Relaxed crystal structures

Sc2GeO5 (C2/c), relaxed in r2SCAN+rVV10:
{"group": "C2/c", "cell": {"a": 10.895, "b": 10.468, "c": 10.623, "beta": 93.41}, "sites": [["Sc", "8f", 0.0112, 0.1403, 0.4299], ["Sc", "8f", 0.1549, 0.3516, 0.938], ["Sc", "8f", 0.1766, 0.315, 0.2454], ["Ge", "4e", 0, 0.8556, 0.25], ["Ge", "8f", 0.1672, 0.3934, 0.5442], ["O", "4e", 0, 0.2368, 0.25], ["O", "8f", 0.013, 0.0484, 0.6149], ["O", "8f", 0.0316, 0.3062, 0.547], ["O", "8f", 0.1368, 0.2312, 0.78], ["O", "8f", 0.1531, 0.4559, 0.1139], ["O", "8f", 0.1664, 0.2022, 0.0748], ["O", "8f", 0.1762, 0.4535, 0.388], ["O", "8f", 0.1969, 0.1777, 0.3963]]}

Sc2TeO6 (P321), relaxed in r2SCAN+rVV10:
{"group": "P321", "cell": {"a": 8.742, "c": 4.794}, "sites": [["Sc", "3e", 0.3711, 0, 0], ["Sc", "3f", 0.7068, 0, 0.5], ["Te", "1a", 0, 0, 0], ["Te", "2d", "1/3", "2/3", 0.4983], ["O", "6g", 0.0898, 0.2099, 0.22], ["O", "6g", 0.1243, 0.5808, 0.2737], ["O", "6g", 0.2228, 0.456, 0.7225]]}

ScTaO4 (P2/c), relaxed in r2SCAN+rVV10:
{"group": "P2/c", "cell": {"a": 4.799, "b": 5.668, "c": 5.097, "beta": 91.43}, "sites": [["Sc", "2e", 0, 0.1781, 0.25], ["Ta", "2f", 0.5, 0.6787, 0.25], ["O", "4g", 0.236, 0.1142, 0.5937], ["O", "4g", 0.2815, 0.3943, 0.0639]]}

LiScGeO4 (Pnma), relaxed in r2SCAN+rVV10:
{"group": "Pnma", "cell": {"a": 10.611, "b": 5.969, "c": 4.947}, "sites": [["Li", "4a", 0, 0, 0], ["Sc", "4c", 0.2288, 0.25, 0.4983], ["Ge", "4c", 0.4114, 0.25, 0.0537], ["O", "4c", 0.0596, 0.25, 0.295], ["O", "4c", 0.4045, 0.25, 0.7057], ["O", "8d", 0.1715, 0.5287, 0.7183]]}

BiScO3 (C2/c), relaxed in r2SCAN+rVV10:
{"group": "C2/c", "cell": {"a": 9.839, "b": 5.786, "c": 10.031, "beta": 108.34}, "sites": [["Bi", "8f", 0.1345, 0.1891, 0.6318], ["Sc", "4c", 0.25, 0.25, 0], ["Sc", "4e", 0, 0.2454, 0.25], ["O", "8f", 0.0801, 0.181, 0.0811], ["O", "8f", 0.1478, 0.0336, 0.833], ["O", "8f", 0.1605, 0.4609, 0.3698]]}

SmScO3 (Pnma), relaxed in r2SCAN+rVV10:
{"group": "Pnma", "cell": {"a": 5.761, "b": 7.937, "c": 5.499}, "sites": [["Sm", "4c", 0.0605, 0.25, 0.4828], ["Sc", "4a", 0, 0, 0], ["O", "4c", 0.4547, 0.25, 0.6163], ["O", "8d", 0.1969, 0.5608, 0.6947]]}

KScO2 (R-3m), relaxed in r2SCAN+rVV10:
{"group": "R-3m", "cell": {"a": 3.203, "c": 18.237}, "sites": [["K", "3a", 0, 0, 0], ["Sc", "3b", 0, 0, 0.5], ["O", "6c", 0, 0, 0.2262]]}
